Relaxed surfaces of GaLi2Mn2Te5 (P21)

Miller indices refer to the conventional cell with roughly a = 11.7 Å, b = 7.2 Å, c = 7.7 Å, beta = 109.1°. A slab's termination, or an adsorbate's site, needn't be the most stable one. Unless it was free, the lattice is the bulk crystal's, which may come from another functional.

A (010) slab (4 Ga, 8 Li, 8 Mn and 20 Te atoms, net moment 36 μB), relaxed in r2SCAN with the first 20 atoms held:
40
Lattice="7.6567 0 0 3.6813 10.968 0 0 0 26.2519" pbc="T T F"
Te 1.342 2.199 10.787
Te 5.126 4.33 10.834
Te 4.818 8.705 10.824
Te 5.157 0.002 10.903
Te 8.759 6.705 10.879
Mn 6.503 2.17 11.735
Li 2.477 4.487 11.769
Mn 6.239 6.603 11.781
Ga 10.004 8.814 11.819
Li 6.22 10.923 11.8
Te 9.996 8.769 14.433
Te 6.52 2.263 14.47
Te 2.579 4.263 14.526
Te 6.212 6.638 14.48
Te 6.181 10.966 14.55
Li 5.118 0.045 15.447
Mn 5.099 4.365 15.427
Li 8.861 6.481 15.416
Mn 4.836 8.798 15.381
Ga 1.334 2.154 15.465
Te 5.82 10.945 7.043
Te 6.413 2.423 7.107
Te 2.659 4.044 7.077
Te 6.272 6.681 7.51
Te 9.96 9.015 7.693
Li 4.788 0.35 8.094
Li 9.09 6.366 8.081
Mn 4.8 8.766 8.149
Ga 1.154 2.159 8.174
Mn 5.046 4.431 8.156
Li 2.56 4.483 17.349
Li 6.229 10.915 17.327
Mn 6.433 2.13 17.431
Mn 6.261 6.604 17.367
Ga 9.968 8.783 17.766
Te 1.341 2.204 18.091
Te 5.103 4.338 18.211
Te 4.849 8.77 18.205
Te 8.789 6.597 18.269
Te 8.75 10.943 18.295

A (001) slab (4 Ga, 8 Li, 8 Mn and 20 Te atoms, net moment 36 μB), relaxed in r2SCAN with the first 16 atoms held:
40
Lattice="7.2933 0 0 0 11.6663 0 0 0 27.7281" pbc="T T F"
Te 6.353 5.124 11.315
Mn 3.617 5.043 11.363
Te 2.716 7.542 11.922
Mn 0.016 7.585 11.935
Ga 3.701 1.039 13.006
Te 6.315 0.999 13.028
Li 0.036 3.516 13.39
Te 2.785 3.463 13.367
Te 6.408 8.347 14.338
Li 3.652 8.592 14.359
Li 0.005 10.901 14.875
Te 2.761 11.146 14.895
Li 3.683 4.311 15.844
Te 6.432 4.364 15.867
Ga 0.054 6.788 16.228
Te 2.669 6.828 16.205
Li 4.101 5.892 7.296
Te 6.789 6.2 7.282
Te 3.782 8.584 7.731
Te 6.553 1.829 8.432
Li 1.631 7.18 8.936
Li 3.9 1.862 8.996
Te 2.661 4.293 8.956
Ga 7.275 4.266 8.969
Te 6.567 9.398 10.087
Mn 3.887 9.323 10.197
Mn 7.256 0.355 10.586
Te 2.727 0.059 10.72
Te 6.382 0.331 17.24
Mn 3.678 0.139 17.354
Te 2.704 2.672 17.917
Mn 7.236 2.83 17.939
Te 6.345 7.687 18.532
Mn 0.368 10.022 18.464
Mn 3.552 7.732 18.586
Te 2.824 10.231 19.4
Ga 3.981 4.071 19.68
Li 0.261 5.78 20.143
Te 6.295 3.366 20.416
Te 2.921 6.133 20.706

A (20-1) slab (4 Ga, 8 Li, 8 Mn and 20 Te atoms, net moment 36 μB), relaxed in r2SCAN with the first 16 atoms held:
40
Lattice="7.2933 0 0 0 15.775 0 0 0 24.4368" pbc="T T F"
Ga 0.054 12.728 10.177
Te 2.669 12.765 10.204
Te 6.408 15.09 10.827
Li 3.652 15.171 11.059
Te 2.785 8.477 11.296
Li 0.036 8.478 11.354
Mn 3.617 10.951 11.919
Te 6.353 11.028 11.973
Te 2.706 4.013 12.464
Mn 7.263 4.089 12.518
Li 3.683 6.563 13.083
Te 6.432 6.564 13.141
Li 0.005 15.644 13.378
Te 2.761 15.726 13.609
Te 6.315 2.275 14.233
Ga 3.701 2.312 14.26
Te 2.778 9.116 6.921
Te 6.47 12.072 7.81
Mn 0.427 9.76 7.919
Li 3.799 11.37 8.13
Te 2.985 5.276 8.21
Li 0.29 5.408 8.32
Te 2.899 1.196 8.833
Ga 3.68 7.718 8.944
Te 6.338 7.718 8.895
Mn 0.519 1.31 9.855
Mn 3.693 3.427 9.992
Te 6.413 3.586 9.995
Te 2.767 11.455 14.442
Mn 0.046 11.614 14.445
Mn 4.166 13.73 14.582
Ga 0.033 7.322 15.493
Te 2.691 7.322 15.542
Te 6.546 13.845 15.604
Li 3.937 9.633 16.117
Te 6.632 9.764 16.227
Li 0.152 3.67 16.307
Mn 4.073 5.28 16.517
Te 2.823 2.968 16.626
Te 6.424 5.925 17.516
